Relaxed structures from a DFT study of the hcp Ru(0001) / Pnma Ru2Si(010) junction

They can include metastable forms and reference structures, such as a clean host or a free molecule. Learned potentials proposed many of the starting structures, and made any amorphous part.

The stack (100 Ru and 20 Si atoms), relaxed in r2SCAN under constraints:
120
Lattice="5.3366 0 0 0 14.4176 0 0 0 32" pbc="T T F"
Ru 0 1.595 6.5
Ru 2.668 1.595 6.5
Ru 1.334 3.998 6.5
Ru 4.002 3.998 6.5
Ru 0 6.401 6.5
Ru 2.668 6.401 6.5
Ru 1.334 8.804 6.5
Ru 4.002 8.804 6.5
Ru 0 11.207 6.5
Ru 2.668 11.207 6.5
Ru 1.334 13.61 6.5
Ru 4.002 13.61 6.5
Ru 0 0.007 8.624
Ru 2.668 0.007 8.624
Ru 1.334 2.41 8.624
Ru 4.002 2.41 8.624
Ru 0 4.813 8.624
Ru 2.668 4.813 8.624
Ru 1.334 7.215 8.624
Ru 4.002 7.215 8.624
Ru 0 9.618 8.624
Ru 2.668 9.618 8.624
Ru 1.334 12.021 8.624
Ru 4.002 12.021 8.624
Ru 2.662 1.582 10.726
Ru 5.328 1.587 10.72
Ru 1.339 3.992 10.727
Ru 4.01 3.996 10.729
Ru 0 6.405 10.748
Ru 2.664 6.388 10.732
Ru 3.995 13.592 10.739
Ru 1.337 8.809 10.752
Ru 4.001 8.816 10.765
Ru 2.655 11.217 10.757
Ru 5.321 11.21 10.758
Ru 1.323 13.608 10.76
Ru 1.32 2.379 12.841
Ru 3.986 2.422 12.835
Ru 0.029 4.794 12.836
Ru 3.979 7.201 12.849
Ru 5.335 0.033 12.88
Ru 2.708 4.782 12.853
Ru 1.34 7.221 12.876
Ru 0.011 9.595 12.902
Ru 2.667 9.651 12.876
Ru 1.283 12.034 12.907
Ru 3.964 12.002 12.942
Ru 2.668 14.4 12.86
Ru 2.613 1.561 14.944
Ru 1.433 3.946 14.93
Ru 5.336 6.468 14.921
Ru 5.294 1.726 14.973
Ru 4.087 4.092 14.975
Ru 2.606 6.321 14.956
Ru 4.097 8.688 14.97
Ru 4.012 13.623 14.987
Ru 1.319 13.691 15.013
Ru 1.378 8.798 15.055
Ru 5.208 11.106 15.068
Ru 2.58 11.315 15.05
Ru 2.654 0.027 17.13
Ru 0.058 0.439 17.138
Ru 3.585 2.567 17.122
Si 1.068 2.679 17.084
Si 3.618 5.116 17.117
Ru 0.774 5.184 17.1
Si 0.932 9.946 17.15
Ru 3.415 9.868 17.136
Si 3.76 12.284 17.1
Ru 5.254 7.793 17.157
Ru 0.935 12.364 17.189
Ru 2.654 7.314 17.254
Ru 1.75 1.593 19.132
Ru 5.248 3.615 19.125
Ru 2.558 4.18 19.105
Si 4.188 1.425 19.185
Ru 4.387 6.213 19.153
Si 1.47 6.363 19.172
Si 4.092 8.631 19.211
Ru 1.684 8.831 19.181
Ru 5.161 10.81 19.175
Ru 2.522 11.416 19.204
Ru 4.392 13.403 19.153
Si 1.479 13.608 19.231
Ru 2.669 0.013 21.199
Ru 5.336 0.589 21.183
Ru 3.457 2.613 21.182
Si 1.029 2.78 21.172
Si 3.682 5.021 21.169
Ru 0.782 5.188 21.185
Ru 2.644 7.214 21.186
Ru 5.314 7.793 21.197
Ru 3.431 9.807 21.212
Si 0.997 10 21.193
Si 3.682 12.227 21.192
Ru 0.765 12.41 21.207
Si 4.147 1.411 23.205
Ru 1.715 1.608 23.205
Ru 5.192 3.612 23.205
Ru 2.524 4.193 23.205
Ru 4.383 6.197 23.205
Si 1.479 6.395 23.205
Si 4.147 8.62 23.205
Ru 1.715 8.817 23.205
Ru 5.192 10.821 23.205
Ru 2.524 11.402 23.205
Ru 4.383 13.406 23.205
Si 1.479 13.603 23.205
Ru 2.643 0.008 25.224
Ru 5.312 0.588 25.224
Ru 3.452 2.593 25.224
Si 1.02 2.79 25.224
Si 3.688 5.015 25.224
Ru 0.784 5.212 25.224
Ru 2.643 7.217 25.224
Ru 5.312 7.797 25.224
Ru 3.452 9.802 25.224
Si 1.02 9.999 25.224
Si 3.688 12.224 25.224
Ru 0.784 12.421 25.224

The stack (100 Ru and 20 Si atoms), relaxed in r2SCAN under constraints:
120
Lattice="5.3366 0 0 0 14.4176 0 0 0 32" pbc="T T F"
Ru 0 1.595 6.5
Ru 2.668 1.595 6.5
Ru 1.334 3.998 6.5
Ru 4.002 3.998 6.5
Ru 0 6.401 6.5
Ru 2.668 6.401 6.5
Ru 1.334 8.804 6.5
Ru 4.002 8.804 6.5
Ru 0 11.207 6.5
Ru 2.668 11.207 6.5
Ru 1.334 13.61 6.5
Ru 4.002 13.61 6.5
Ru 0 0.007 8.624
Ru 2.668 0.007 8.624
Ru 1.334 2.41 8.624
Ru 4.002 2.41 8.624
Ru 0 4.813 8.624
Ru 2.668 4.813 8.624
Ru 1.334 7.215 8.624
Ru 4.002 7.215 8.624
Ru 0 9.618 8.624
Ru 2.668 9.618 8.624
Ru 1.334 12.021 8.624
Ru 4.002 12.021 8.624
Ru 5.33 6.384 10.739
Ru 1.327 8.796 10.72
Ru 3.997 8.79 10.726
Ru 0.008 11.204 10.728
Ru 2.673 11.201 10.727
Ru 1.335 13.614 10.747
Ru 3.999 13.597 10.731
Ru 0 1.608 10.765
Ru 2.672 1.601 10.752
Ru 1.32 4.002 10.757
Ru 3.99 4.009 10.757
Ru 2.658 6.399 10.76
Ru 2.656 9.588 12.842
Ru 5.321 9.631 12.836
Ru 1.363 12.003 12.836
Ru 5.315 14.41 12.849
Ru 2.676 0.012 12.876
Ru 1.347 2.387 12.902
Ru 4.003 2.443 12.877
Ru 2.619 4.825 12.907
Ru 5.3 4.795 12.942
Ru 1.334 7.242 12.88
Ru 4.004 7.192 12.861
Ru 4.043 11.991 12.853
Ru 3.951 8.772 14.946
Ru 2.765 11.159 14.929
Ru 1.335 13.675 14.923
Ru 0.098 1.479 14.971
Ru 3.917 4.106 15.049
Ru 0.012 6.415 14.986
Ru 2.656 6.48 15.015
Ru 1.295 8.934 14.975
Ru 0.085 11.297 14.975
Ru 3.944 13.53 14.956
Ru 2.716 1.588 15.056
Ru 1.209 3.9 15.068
Ru 4.747 2.659 17.135
Si 5.106 5.071 17.098
Ru 3.997 7.232 17.13
Ru 1.403 7.643 17.138
Ru 4.932 9.768 17.125
Si 2.416 9.887 17.084
Si 4.949 12.319 17.116
Ru 2.111 12.39 17.103
Ru 1.253 0.582 17.158
Si 2.265 2.734 17.15
Ru 2.282 5.151 17.191
Ru 3.989 0.101 17.256
Ru 3.091 8.797 19.131
Ru 1.251 10.819 19.126
Ru 3.897 11.383 19.104
Si 0.091 1.417 19.21
Ru 3.022 1.618 19.181
Ru 1.162 3.596 19.174
Ru 3.861 4.203 19.207
Ru 0.396 6.189 19.152
Si 2.819 6.396 19.232
Si 0.193 8.627 19.187
Ru 0.388 13.416 19.151
Si 2.808 13.568 19.174
Ru 3.984 0.001 21.185
Ru 1.317 0.58 21.195
Ru 4.771 2.594 21.212
Si 2.337 2.786 21.193
Si 5.023 5.014 21.192
Ru 2.105 5.196 21.206
Ru 4.011 7.217 21.198
Ru 1.341 7.793 21.182
Ru 4.798 9.818 21.182
Si 2.369 9.983 21.171
Si 5.022 12.226 21.167
Ru 2.122 12.392 21.185
Si 0.151 1.406 23.204
Ru 3.056 1.603 23.204
Ru 1.197 3.608 23.204
Ru 3.865 4.188 23.204
Ru 0.387 6.193 23.204
Si 2.82 6.39 23.204
Si 0.151 8.615 23.204
Ru 3.056 8.812 23.204
Ru 1.197 10.817 23.204
Ru 3.865 11.397 23.204
Ru 0.387 13.402 23.204
Si 2.82 13.599 23.204
Ru 3.985 0.003 25.222
Ru 1.316 0.584 25.222
Ru 4.794 2.588 25.222
Si 2.361 2.786 25.222
Si 5.03 5.011 25.222
Ru 2.125 5.208 25.222
Ru 3.985 7.212 25.222
Ru 1.316 7.793 25.222
Ru 4.794 9.797 25.222
Si 2.361 9.994 25.222
Si 5.03 12.219 25.222
Ru 2.125 12.416 25.222

The stack (100 Ru and 20 Si atoms), relaxed in r2SCAN under constraints:
120
Lattice="5.3366 0 0 0 14.4176 0 0 0 32" pbc="T T F"
Ru 0 1.595 6.5
Ru 2.668 1.595 6.5
Ru 1.334 3.998 6.5
Ru 4.002 3.998 6.5
Ru 0 6.401 6.5
Ru 2.668 6.401 6.5
Ru 1.334 8.804 6.5
Ru 4.002 8.804 6.5
Ru 0 11.207 6.5
Ru 2.668 11.207 6.5
Ru 1.334 13.61 6.5
Ru 4.002 13.61 6.5
Ru 0 0.007 8.624
Ru 2.668 0.007 8.624
Ru 1.334 2.41 8.624
Ru 4.002 2.41 8.624
Ru 0 4.813 8.624
Ru 2.668 4.813 8.624
Ru 1.334 7.215 8.624
Ru 4.002 7.215 8.624
Ru 0 9.618 8.624
Ru 2.668 9.618 8.624
Ru 1.334 12.021 8.624
Ru 4.002 12.021 8.624
Ru 2.658 1.592 10.749
Ru 5.328 1.597 10.74
Ru 3.986 3.991 10.73
Ru 2.656 6.412 10.742
Ru 5.33 6.389 10.732
Ru 1.337 8.805 10.735
Ru 4.006 8.801 10.746
Ru 2.682 11.199 10.737
Ru 1.336 13.597 10.734
Ru 4.004 13.621 10.744
Ru 1.316 4.002 10.758
Ru 0.011 11.206 10.756
Ru 2.662 0.008 12.865
Ru 1.315 2.42 12.869
Ru 3.97 2.401 12.885
Ru 2.623 4.83 12.868
Ru 5.302 4.793 12.873
Ru 1.322 7.214 12.891
Ru 3.997 7.213 12.853
Ru 0.007 9.62 12.873
Ru 2.692 9.6 12.879
Ru 1.37 11.996 12.869
Ru 4.057 12.044 12.872
Ru 0.007 14.407 12.888
Ru 2.789 11.19 14.931
Ru 2.649 1.597 15.009
Ru 5.315 1.598 14.958
Ru 1.248 4.027 15.025
Ru 3.903 3.994 14.952
Ru 2.635 6.438 14.995
Ru 5.301 6.363 14.992
Ru 1.347 8.819 14.981
Ru 4.002 8.794 15.005
Ru 0.102 11.201 15.017
Ru 1.36 13.56 15.01
Ru 4.012 13.685 14.994
Si 0.215 0.068 17.049
Si 3.813 2.452 17.021
Si 1.166 7.319 17.004
Ru 1.198 2.415 17.105
Ru 5.091 4.643 17.135
Ru 4.009 7.187 17.139
Si 2.865 9.669 17.057
Ru 1.701 11.83 17.131
Ru 4.461 12.302 17.141
Ru 2.683 0.018 17.187
Ru 2.343 5.028 17.167
Ru 0.021 9.659 17.176
Ru 4.493 1.079 19.016
Ru 1.798 8.714 19.044
Ru 3.563 10.822 19.144
Ru 3.548 3.598 19.184
Si 0.771 3.723 19.216
Si 3.35 6.055 19.233
Ru 0.818 6.195 19.164
Si 0.683 10.925 19.208
Si 3.401 13.277 19.221
Ru 0.921 13.375 19.159
Ru 1.81 1.511 19.368
Ru 4.43 8.276 19.39
Si 0.276 0.173 21.189
Ru 0.004 2.574 21.214
Ru 1.856 4.619 21.21
Ru 4.522 5.166 21.211
Ru 2.648 7.207 21.226
Si 2.931 9.611 21.194
Ru 0.056 9.817 21.248
Ru 1.904 11.81 21.217
Ru 4.576 12.391 21.217
Ru 2.738 14.39 21.246
Si 2.938 2.434 21.265
Si 0.247 7.352 21.262
Ru 4.437 0.999 23.239
Ru 1.769 1.58 23.239
Ru 3.628 3.584 23.239
Si 0.723 3.781 23.239
Si 3.392 6.006 23.239
Ru 0.959 6.203 23.239
Ru 4.437 8.208 23.239
Ru 1.769 8.788 23.239
Ru 3.628 10.793 23.239
Si 0.723 10.99 23.239
Si 3.392 13.215 23.239
Ru 0.959 13.412 23.239
Si 0.265 0.177 25.258
Si 2.933 2.402 25.258
Ru 0.029 2.599 25.258
Ru 1.888 4.604 25.258
Ru 4.557 5.184 25.258
Ru 2.697 7.188 25.258
Si 0.265 7.386 25.258
Si 2.933 9.611 25.258
Ru 0.029 9.808 25.258
Ru 1.888 11.812 25.258
Ru 4.557 12.393 25.258
Ru 2.697 14.397 25.258

One of the parted halves (60 Ru atoms), relaxed in r2SCAN with the first 24 atoms held:
60
Lattice="5.3366 0 0 0 14.4176 0 0 0 32" pbc="T T F"
Ru 0 1.595 6.5
Ru 2.668 1.595 6.5
Ru 1.334 3.998 6.5
Ru 4.002 3.998 6.5
Ru 0 6.401 6.5
Ru 2.668 6.401 6.5
Ru 1.334 8.804 6.5
Ru 4.002 8.804 6.5
Ru 0 11.207 6.5
Ru 2.668 11.207 6.5
Ru 1.334 13.61 6.5
Ru 4.002 13.61 6.5
Ru 0 0.007 8.624
Ru 2.668 0.007 8.624
Ru 1.334 2.41 8.624
Ru 4.002 2.41 8.624
Ru 0 4.813 8.624
Ru 2.668 4.813 8.624
Ru 1.334 7.215 8.624
Ru 4.002 7.215 8.624
Ru 0 9.618 8.624
Ru 2.668 9.618 8.624
Ru 1.334 12.021 8.624
Ru 4.002 12.021 8.624
Ru 2.665 1.595 10.748
Ru 5.333 1.595 10.748
Ru 1.33 3.998 10.748
Ru 3.999 3.998 10.749
Ru 2.664 6.401 10.748
Ru 5.333 6.401 10.748
Ru 1.331 8.803 10.748
Ru 3.999 8.804 10.748
Ru 2.665 11.206 10.748
Ru 5.333 11.207 10.748
Ru 1.33 13.609 10.748
Ru 3.999 13.609 10.748
Ru 0 0.005 12.89
Ru 2.668 0.004 12.89
Ru 1.334 2.407 12.888
Ru 4.002 2.406 12.89
Ru -0.001 4.81 12.89
Ru 2.668 4.81 12.89
Ru 1.334 7.212 12.889
Ru 4.002 7.212 12.888
Ru 0 9.616 12.89
Ru 2.668 9.616 12.89
Ru 1.334 12.018 12.889
Ru 4.003 12.018 12.889
Ru 2.666 1.581 14.93
Ru 5.335 1.583 14.931
Ru 1.333 3.985 14.931
Ru 4 3.984 14.93
Ru 2.666 6.387 14.931
Ru 5.335 6.388 14.931
Ru 1.333 8.79 14.93
Ru 4.001 8.79 14.93
Ru 2.667 11.194 14.931
Ru 5.335 11.194 14.931
Ru 1.333 13.595 14.93
Ru 4 13.597 14.93

One of the parted halves (40 Ru and 20 Si atoms), relaxed in r2SCAN with the first 24 atoms held:
60
Lattice="5.3366 0 0 0 14.4176 0 0 0 32" pbc="T T F"
Si 4.147 1.411 23.205
Ru 1.715 1.608 23.205
Ru 5.192 3.612 23.205
Ru 2.524 4.193 23.205
Ru 4.383 6.197 23.205
Si 1.479 6.395 23.205
Si 4.147 8.62 23.205
Ru 1.715 8.817 23.205
Ru 5.192 10.821 23.205
Ru 2.524 11.402 23.205
Ru 4.383 13.406 23.205
Si 1.479 13.603 23.205
Ru 2.643 0.008 25.224
Ru 5.312 0.588 25.224
Ru 3.452 2.593 25.224
Si 1.02 2.79 25.224
Si 3.688 5.015 25.224
Ru 0.784 5.212 25.224
Ru 2.643 7.217 25.224
Ru 5.312 7.797 25.224
Ru 3.452 9.802 25.224
Si 1.02 9.999 25.224
Si 3.688 12.224 25.224
Ru 0.784 12.421 25.224
Si 1.002 2.687 17.141
Ru 3.51 2.701 17.148
Ru 0.839 5.105 17.148
Si 3.667 5.121 17.14
Si 1.003 9.895 17.141
Ru 3.51 9.91 17.147
Ru 0.842 12.314 17.148
Si 3.67 12.329 17.141
Ru 2.61 0.037 17.255
Ru 5.278 0.561 17.255
Ru 2.608 7.246 17.253
Ru 5.278 7.771 17.255
Si 4.122 1.464 19.155
Ru 1.715 1.596 19.159
Ru 5.194 3.631 19.198
Ru 2.526 4.175 19.198
Ru 4.384 6.211 19.158
Si 1.454 6.341 19.155
Si 4.121 8.674 19.156
Ru 1.715 8.804 19.159
Ru 5.195 10.839 19.198
Ru 2.527 11.384 19.198
Ru 4.386 13.419 19.159
Si 1.455 13.55 19.156
Ru 2.646 0.007 21.18
Ru 5.314 0.589 21.18
Ru 3.443 2.601 21.199
Si 1.009 2.787 21.187
Si 3.677 5.019 21.187
Ru 0.773 5.204 21.199
Ru 2.645 7.216 21.18
Ru 5.314 7.798 21.18
Ru 3.443 9.81 21.199
Si 1.009 9.995 21.187
Si 3.677 12.227 21.187
Ru 0.774 12.412 21.199
